Relaxed structures: amorphous La60Ti25Zr10Si5 oxide

A learned potential made each cell by melting and quenching, and DFT then relaxed it at 0 K.

A cell of the glass, with its volume free (La22O63Si2Ti9Zr4), relaxed in r2SCAN+rVV10:
100
Lattice="11.4342 0 0 0 11.4342 0 0 0 11.4342" pbc="T T T"
La 1.995 5.356 0.246
O 4.828 0.004 0.291
O 5.854 2.556 0.255
O 5.9 8.099 0.286
Ti 4.104 2.064 0.374
O 4.303 5.915 0.428
O 11.209 0.229 0.644
La 10.272 2.688 0.71
La 1.826 10.546 0.704
Ti 4.842 9.606 0.818
La 7.072 0.623 0.988
O 0.091 4.49 1.156
La 8.112 5.752 1.397
O 2.222 7.052 1.88
O 3.597 2.383 2.024
O 8.92 1.186 2.091
O 3.577 9.343 2.122
O 6.11 10.093 2.232
O 9.176 9.289 2.262
La 4.734 6.822 2.386
O 8.851 3.931 2.622
O 9.981 6.718 2.59
O 0.286 8.945 2.593
La 10.663 11.317 2.912
O 1.963 0.307 2.953
O 6.087 1.428 3.008
O 11.427 2.228 3.002
Si 10.226 8.258 2.977
O 5.136 4.687 3.26
Ti 1.782 7.974 3.337
O 6.893 6.919 3.402
Ti 4.975 2.863 3.454
La 10.896 4.667 3.492
Ti 1.757 2.049 3.643
O 1.925 4.016 3.594
La 4.214 11.026 3.921
La 7.468 9.106 3.993
La 8.176 2.027 4.268
O 0.791 6.813 4.286
O 3.345 6.875 4.277
O 3.724 2.037 4.483
O 9.965 8.504 4.6
O 8.935 11.257 4.558
O 2.379 9.356 4.708
O 6.151 3.069 5.02
Zr 2.27 5.26 5.102
O 5.217 9.196 5.246
O 1.226 1.628 5.339
La 6.367 5.446 5.351
O 0.461 4.8 5.843
O 8.864 5.624 5.753
O 9.565 3.114 5.908
Zr 3.474 8.103 5.942
O 3.718 4.441 6.215
O 4.039 0.107 6.306
La 10.813 7.014 6.402
O 7.717 8.814 6.507
O 5.1 6.97 6.607
La 9.542 10.376 6.621
La 1.724 11.051 6.585
La 4.744 2.238 6.789
Si 8.933 4.353 6.793
O 2.281 6.674 6.892
O 7.809 0.701 7.086
O 0.363 9.057 7.113
La 0.207 2.866 7.176
O 7.435 4.104 7.343
Zr 5.945 8.781 7.309
O 11.12 0.538 7.469
O 3.566 9.214 7.688
O 10.005 4.585 8.028
Ti 3.496 5.151 8.067
O 2.53 1.428 8.215
O 2.068 4.084 8.548
O 4.864 4.15 8.551
O 9.611 7.227 8.576
Ti 7.372 0.34 8.739
O 6.248 10.209 8.83
O 5.754 1.372 8.886
O 6.142 7.585 8.947
La 1.782 8.134 9.025
O 8.896 10.401 8.972
La 4.054 11.092 9.271
O 3.583 6.484 9.408
Ti 2.097 2.459 9.683
La 6.935 3.531 9.706
La 10.754 0.138 9.768
O 0.298 2.425 9.88
Zr 10.137 5.781 9.888
La 8.073 8.398 9.897
O 1.146 10.183 9.889
O 0.607 6.336 10.055
O 8.228 1.29 10.186
Ti 5.234 6.724 10.476
O 6.659 5.658 10.708
O 3.598 9.28 10.828
O 2.686 1.016 10.856
O 3.196 3.419 10.898
O 9.046 4.266 10.851
O 9.255 6.989 11.23

A cell of the glass, with its volume free (La22O61Si2Ti9Zr3), relaxed in r2SCAN+rVV10:
97
Lattice="11.2574 0 0 0 11.2574 0 0 0 11.2574" pbc="T T T"
Zr 9.35 7.356 0.187
Ti 4.958 1.743 0.614
La 10.781 0.06 0.667
O 1.349 5.372 0.659
O 0.742 2.439 0.901
Ti 10.842 3.966 0.949
O 3.807 3.155 1.039
La 5.593 6.778 0.959
O 9.435 2.737 1.229
O 2.011 7.897 1.349
O 6.462 2.218 1.463
O 7.002 5.01 1.772
O 6.067 9.234 1.789
La 3.387 9.712 1.848
O 4.241 0.737 2.043
O 9.474 7.408 2.17
O 1.185 10.842 2.393
O 10.687 4.796 2.531
O 9.531 10.869 2.527
La 2.206 2.085 2.568
O 4.346 6.06 2.843
La 1.933 6.039 2.973
La 8.399 1.503 3.118
La 5.339 3.836 3.15
La 8.483 5.569 3.435
Si 6.281 9.086 3.387
O 1.667 3.908 3.62
O 7.044 7.686 3.763
La 9.44 9.084 3.901
O 4.764 9.107 4.025
Si 1.033 11.031 3.98
O 7.099 10.316 4.091
O 0.367 1.282 4.296
O 6.599 2.095 4.433
O 9.069 3.385 4.381
La 4.916 0.54 4.482
O 2.571 11.027 4.503
O 3.845 2.67 4.745
O 0.59 6.678 4.749
O 0.093 10.078 4.846
O 6.359 4.882 4.908
La 11.198 4.118 5.084
La 5.013 6.825 5.217
O 2.963 5.499 5.441
O 8.953 0.445 5.692
Ti 10.679 0.737 5.929
O 8.958 5.516 6.234
La 7.624 3.182 6.29
Ti 1.513 6.769 6.338
O 8.974 8.55 6.26
Zr 3.675 3.84 6.419
O 4.894 0.095 6.647
O 3.333 7.826 6.606
O 10.807 2.392 6.733
La 2.51 9.996 6.822
La 7.122 10.151 6.855
Ti 8.296 7.051 7.024
O 0.695 5.357 7.129
O 6.514 7.634 7.05
O 0.78 8.243 7.085
O 0.38 11.137 7.233
O 5.343 2.915 7.341
O 4.686 5.378 7.545
O 2.628 3.206 7.931
O 7.18 1.117 8.04
Zr 5.149 1.062 8.486
O 7.402 4.533 8.559
O 9.089 7.125 8.639
La 10.538 9.16 8.638
O 3.12 0.478 8.69
La 0.88 1.754 8.699
La 10.227 4.947 8.727
La 4.526 7.584 8.736
O 8.446 10.238 8.708
Ti 5.671 4.356 8.773
O 5.51 9.974 8.753
O 2.609 9.111 8.996
O 9.252 2.675 9.122
Ti 8.767 0.902 9.207
O 10.56 0.285 9.621
O 0.581 3.784 9.85
O 2.75 6.433 9.909
O 5.294 2.792 9.961
Ti 3.441 10.327 10.035
O 5.264 5.483 10.21
La 2.794 4.163 10.302
O 11.189 7.31 10.294
O 5.023 0.349 10.621
La 6.948 9.892 10.741
O 8.065 0.834 10.829
O 7.407 7.559 11.041
O 4.394 8.891 11.018
La 7.778 3.492 11.074
Ti 1.523 6.995 11.086
O 9.601 9.31 11.119
O 9.606 5.129 11.153
O 2.23 10.805 11.242

A cell of the glass, with its volume free (La22O63Si2Ti9Zr4), relaxed in r2SCAN+rVV10:
100
Lattice="11.2715 0 0 0 11.2715 0 0 0 11.2715" pbc="T T T"
La 11.081 10.338 0.088
O 6.939 10.146 0.224
Si 3.079 4.07 0.287
O 1.05 7.868 0.318
O 1.228 1.041 0.435
O 4.701 3.968 0.445
O 9.288 0.504 0.583
La 8.599 4.026 0.555
La 8.095 7.95 0.723
La 3.321 11.213 0.848
Ti 7.504 0.428 0.978
O 6.009 6.357 1.436
O 2.356 3.694 1.705
O 5.561 0.803 1.802
O 8.372 5.942 2.027
O 1.358 9.96 2.018
O 10.138 8.901 2.115
Ti 0.691 8.062 2.159
La 0.376 2.094 2.365
O 0.14 6.324 2.477
O 4.23 9.844 2.48
O 9.717 3.372 2.631
O 6.865 3.926 2.551
Si 6.861 5.555 2.592
La 4.718 2.937 2.698
O 7.795 0.038 2.804
La 4.616 7.521 2.902
O 6.694 8.888 3.121
Ti 5.896 10.58 3.093
O 2.627 1.215 3.276
O 2.174 7.764 3.27
O 4.207 5.245 3.644
La 1.921 5.377 3.903
O 10.338 0.561 4.041
La 9.618 5.689 4.001
Zr 9.549 9.798 3.981
La 8.524 2.052 4.085
O 6.754 6.136 4.117
La 2.456 10.087 4.231
O 0.978 3.068 4.454
O 9.198 7.878 4.7
O 5.337 11.176 4.651
O 4.141 2.787 4.876
Ti 2.479 2.091 4.957
O 0.076 9.556 4.966
O 4.684 8.375 5.104
O 0.182 5.817 5.446
O 9.199 3.923 5.543
O 8.167 10.28 5.46
O 6.778 2.669 5.579
La 7.093 8.052 5.651
O 2.058 0.548 5.851
O 2.881 6.489 5.978
La 4.895 4.781 6.072
La 10.958 0.223 6.52
O 2.43 3.713 6.457
La 6.491 0.396 6.63
Ti 3.811 7.875 6.611
La 0.403 7.745 6.737
O 2.426 9.181 6.705
O 9.169 1.583 6.779
Ti 7.912 3.377 6.877
La 11.183 4.033 6.901
O 7.186 5.051 7.119
O 5.114 6.969 7.514
O 8.35 7.627 7.729
O 10.408 9.574 7.748
O 5.144 9.898 7.774
O 4.115 1.806 7.863
Ti 2.827 3.21 8.119
La 3.027 11.071 8.115
O 1.491 1.692 8.156
O 6.949 2.185 8.151
O 10.536 6.045 8.162
O 9.17 3.777 8.418
O 4.266 4.355 8.498
Ti 8.92 9.101 8.648
O 7.67 10.511 8.717
Zr 8.46 5.742 8.76
O 1.199 4.04 8.936
O 1.799 7.443 8.9
La 8.804 1.45 9.36
O 10.874 0.642 9.465
Zr 5.843 9.656 9.693
La 5.391 2.528 9.832
O 6.996 4.786 9.959
La 5.103 6.111 9.961
O 6.839 7.865 9.972
O 4.674 0.057 10.145
Zr 0.81 2.185 10.072
O 2.002 10.059 10.145
La 0.328 5.775 10.266
Ti 2.37 8.307 10.317
O 9.555 8.844 10.305
O 2.859 2.799 10.467
O 4.208 8.436 10.515
O 9.27 6.008 10.655
O 10.766 3.345 11.049
O 2.735 5.553 11.009
O 7.28 1.998 11.202

A cell of the glass, with its volume free (La22O63SiTi10Zr4), relaxed in r2SCAN+rVV10:
100
Lattice="11.3556 0 0 0 11.3556 0 0 0 11.3556" pbc="T T T"
La 10.195 0.698 0.038
O 2.148 9.174 0.016
O 4.725 9.158 0.088
O 2.222 4.075 0.177
O 3.531 6.566 0.213
O 3.412 0.193 0.371
La 7.183 9.779 0.544
O 0.768 1.75 0.63
O 8.265 5.666 0.689
Ti 4.929 1.401 0.781
O 9.07 8.342 0.845
O 6.489 2.983 0.913
La 11.232 4.08 0.901
La 0.048 8.339 1.023
La 4.228 4.448 1.13
O 8.457 0.588 1.563
O 11.16 10.6 1.705
Zr 3.562 7.831 1.872
O 3.722 2.161 2.12
La 1.864 0.281 2.42
O 9.248 3.42 2.441
O 5.805 0.782 2.466
Zr 7.635 2.208 2.477
O 5.461 7.674 2.457
O 3.537 9.724 2.581
La 7.957 7.083 2.697
O 1.553 8.004 2.862
O 7.648 9.422 2.927
O 3.264 5.858 2.989
O 10.339 7.284 3.067
O 0.705 4.491 3.229
La 9.526 10.801 3.405
O 6.049 3.284 3.721
La 5.52 9.984 3.676
O 0.122 1.025 4.043
Zr 4.485 1.826 4.082
Ti 2.173 4.942 4.145
O 8.499 1.537 4.195
Ti 0.302 7.758 4.165
O 3.133 0.433 4.542
La 10.45 3.068 4.497
O 2.984 3.329 4.475
O 7.151 5.728 4.641
O 11.105 9.422 4.77
Ti 5.954 4.475 5.142
O 5.802 0.523 5.163
O 1.522 6.614 5.204
O 7.934 8.234 5.646
O 4.462 5.306 5.782
O 10.383 7.151 5.806
O 9.028 10.624 5.849
O 5.285 9.203 5.953
O 1.343 4.311 6.083
La 0.498 0.19 6.179
O 4.566 2.575 6.232
Ti 9.706 8.965 6.216
La 7.697 1.228 6.276
La 3.746 7.449 6.282
O 10.111 1.85 6.502
Ti 0.212 5.826 6.531
Ti 2.822 3.177 6.606
O 6.995 3.894 6.56
O 10.119 4.663 6.555
La 8.209 6 6.762
O 2.432 9.599 6.77
La 4.135 11.269 6.928
Ti 6.837 8.893 6.982
O 2.151 1.592 7.222
O 10.998 9.66 7.421
O 6.176 7.341 7.617
O 6.661 10.63 7.796
O 8.767 8.677 7.955
O 0.396 6.552 8.126
O 3.182 3.895 8.281
La 9.978 3.069 8.516
La 5.482 3.461 8.49
O 3.213 7.235 8.484
O 5.105 1.209 8.64
La 1.549 8.919 8.733
O 7.585 2.005 8.826
Ti 9.811 10.208 8.895
O 10.743 0.462 8.997
O 8.38 5.001 9.142
Ti 6.689 0.484 9.284
O 3.344 10.38 9.378
O 0.539 3.56 9.533
La 1.863 5.541 9.793
La 5.177 7.211 9.94
O 8.364 10.832 9.933
La 2.225 2.031 10.096
O 10.717 9.235 10.077
La 9.165 7.126 10.182
O 7.138 8.116 10.335
O 5.789 4.937 10.375
O 4.37 2.579 10.852
O 6.056 0.341 11.009
O 9.383 2.988 10.954
Zr 7.694 4.173 10.996
Si 3.464 10.082 10.979
O 11.346 6.237 11.158

A cell of the glass, with its volume free (La22O63Si2Ti9Zr4), relaxed in r2SCAN+rVV10:
100
Lattice="11.3736 0 0 0 11.3736 0 0 0 11.3736" pbc="T T T"
La 4.139 10.643 -0.001
O 7.703 1.377 0.129
O 1.903 9.921 0.076
La 0.298 0.213 0.223
La 9.471 3.286 0.341
O 4.657 8.569 0.513
O 1.971 7.085 0.635
O 7.219 3.92 0.674
Ti 7.433 10.899 0.754
O 10.606 5.48 0.916
O 1.734 1.843 1.022
O 7.875 9.116 1.078
O 5.216 2.305 1.446
O 1.959 4.632 1.379
O 4.298 5.952 1.588
O 5.92 11.136 1.598
Si 2.688 6.09 1.738
O 8.956 11.322 1.931
La 6.154 7.638 1.987
O 10.753 1.866 2.217
O 8.61 6.869 2.265
O 3.375 11.063 2.436
O 11.307 10.652 2.639
Ti 4.5 1.096 2.711
Zr 1.312 2.892 2.724
O 8.967 3.999 2.656
Ti 9.964 5.618 2.656
Si 10.192 0.474 2.867
La 1.984 9.174 2.906
O 11.024 7.377 2.998
La 9.363 8.963 3.113
O 3.302 2.524 3.201
O 2.418 6.648 3.239
La 6.654 3.563 3.301
O 0.161 4.5 3.363
O 6.75 5.851 3.891
O 4.623 8.359 3.87
O 7.127 9.637 4.147
O 5.539 1.205 4.154
O 9.644 0.588 4.373
O 0.972 2.149 4.558
O 9.639 5.489 4.708
La 4.264 6.029 4.792
La 10.128 3.08 4.872
La 0.631 6.506 4.896
Ti 8.085 6.36 5.14
O 1.351 8.923 5.053
Ti 5.768 8.957 5.113
O 7.756 2.695 5.301
O 5.147 3.937 5.316
O 9.046 7.949 5.32
La 7.467 0.372 5.448
La 3.138 2.54 5.56
O 2.329 4.731 5.727
O 6.285 7.357 5.932
O 5.006 10.094 6.314
O 3.335 7.18 6.503
O 7.969 5.558 6.811
O 2.476 0.684 7.069
La 2.667 9.359 7.057
O 10.64 3.209 7.187
O 0.115 6.658 7.198
La 6.314 3.498 7.289
La 9.971 9.059 7.292
O 7.518 9.416 7.331
O 9.65 0.031 7.377
O 6.524 0.832 7.579
La 2.191 5.76 7.848
La 0.215 1.211 7.941
O 4.022 2.791 7.867
Zr 6.992 7.279 7.885
La 10.03 5.199 8.278
Zr 5.95 10.254 8.308
O 0.651 9.784 8.471
Ti 3.498 1.148 8.561
O 6.128 5.611 8.746
O 8.837 7.493 8.701
O 5.533 8.311 8.812
O 4.006 10.701 8.863
O 2.591 7.887 9.071
La 8.32 0.909 9.182
O 7.315 3.039 9.489
O 2.059 1.394 9.622
O 0.031 6.765 10.021
O 10.389 1.381 10.075
O 2.493 5.21 10.124
O 0.106 4.053 10.224
Zr 1.016 8.643 10.152
O 6.832 10.609 10.221
O 4.788 1.495 10.27
O 8.778 5.148 10.253
La 4.335 6.864 10.414
Ti 6.93 4.993 10.461
O 5.186 4.127 10.659
O 10.599 9.315 10.939
La 3.075 3.152 11.042
Ti 0.767 5.456 11.09
Ti 6.141 2.49 11.161
O 6.745 6.652 11.199
La 9.171 7.443 11.158

A cell of the glass, with its volume free (La22O61Si2Ti9Zr3), relaxed in r2SCAN+rVV10:
97
Lattice="11.2192 0 0 0 11.2192 0 0 0 11.2192" pbc="T T T"
Ti 6.893 2.629 0.483
O 8.359 1.529 0.639
O 4.65 5.664 0.776
O 7.288 10.12 0.773
O 0.85 10.307 0.858
O 7.409 4.23 1.019
La 6.418 7.379 1.01
La 3.546 1.582 1.088
O 1.939 3.333 1.105
La 2.177 5.773 1.14
La 10.447 1.98 1.635
O 8.654 7.16 1.695
La 10.146 9.024 1.66
La 2.719 9.027 1.943
O 6.121 1.786 2.057
Ti 7.531 0.276 2.336
O 10.493 4.284 2.278
O 4.858 8.293 2.342
O 0.916 7.431 2.509
O 3.414 11.069 2.484
O 9.387 11.133 2.535
La 5.107 4.232 2.843
O 3.021 5.122 3.197
O 0.851 1.294 3.258
O 6.284 5.992 3.55
La 9.388 6.014 3.523
O 6.628 10.557 3.496
La 1.36 3.626 3.642
O 3.429 2.155 3.743
O 1.44 9.975 3.886
Ti 2.49 0.399 3.971
O 8.02 1.599 4.008
O 10.157 8.672 3.988
Zr 0.942 7.886 4.568
La 5.37 8.186 4.551
La 5.583 1.236 4.735
La 10.586 11.106 4.729
O 6.028 3.736 4.968
O 8.616 4.473 5.081
O 7.767 7.112 5.123
O 2.904 7.956 5.092
O 3.851 10.947 5.105
O 10.441 2.378 5.346
Ti 8.671 2.666 5.333
O 11.013 6.309 5.284
Ti 6.757 5.439 5.4
O 1.446 0.607 5.915
O 1.635 3.746 5.894
O 5.285 6.239 6.217
O 0.429 9.026 6.232
La 9.346 8.295 6.262
O 8.664 10.754 6.393
O 6.048 9.201 6.591
La 2.658 9.762 6.706
Ti 1.259 2.206 6.792
O 6.097 0.751 6.956
O 8.264 2.689 7.155
La 3.425 4.804 7.18
La 10.312 4.768 7.194
O 7.627 5.574 7.291
Ti 7.103 10.478 7.328
O 5.262 3.538 7.826
O 2.685 2.445 7.896
O 11.147 2.409 8.016
O 1.193 5.181 8.079
O 8.066 8.876 8.147
O 10.165 7.218 8.306
La 6.277 7.354 8.252
Zr 7.135 3.95 8.411
O 3.679 7.659 8.397
O 4.119 10.379 8.522
La 4.745 1.391 8.851
O 1.775 9.534 9.135
La 9.092 1.336 9.241
O 9.128 4.157 9.316
La 1.138 7.11 9.303
O 7.039 10.919 9.312
Ti 9.341 8.397 9.512
Ti 3.662 8.968 9.61
O 10.076 10.269 9.655
O 6.99 2.413 9.784
O 3.338 4.877 9.822
O 6.021 5.352 9.751
La 1.335 3.288 9.891
O 7.992 7.367 10.229
O 2.409 1.025 10.312
Zr 0.8 10.939 10.273
O 5.526 8.935 10.375
O 10.957 1.55 10.642
Si 4.752 4.786 10.613
Si 6.309 10.392 10.698
O 0.497 5.331 10.805
O 10.565 7.838 10.835
O 5.192 0.292 11.032
O 2.804 7.983 11.036
O 4.959 3.241 11.163
La 9.431 5.523 11.176
